Relaxed structures: Co2Se3

The outermost plane of Co on both faces of a (0001) film of Co2Se3 was replaced by Cr, Mn or Fe. The film has 20 atoms in its cell. They relaxed, at the in-plane lattice that an earlier step gave it.

A (0001) film of Co2Se3, about 10 Å thick, relaxed in PBEsol (doubtful: the cells may differ in a second way, such as a distortion that only some of them made, so their differences needn't come from the stated change):
20
Lattice="5.9691 0 0 -2.9845 5.1694 0 0 0 22.7662" pbc="T T F"
Co 2.985 1.723 6.945
Se 0.875 1.795 7.502
Se -1.867 3.515 7.502
Se 0.993 5.029 7.502
Co 0 0 8.719
Co 0 3.446 8.99
Se -0.933 1.633 10.108
Se 2.037 3.545 10.108
Se -1.104 5.161 10.108
Co 2.985 1.723 11.147
Co 0 0 11.619
Se 3.918 0.09 12.658
Se 1.104 1.732 12.658
Se 3.932 3.348 12.658
Co 0 3.446 13.776
Co 2.985 1.723 14.048
Se -0.993 1.863 15.265
Se 1.867 3.378 15.265
Se -0.875 5.098 15.265
Co 0 0 15.821
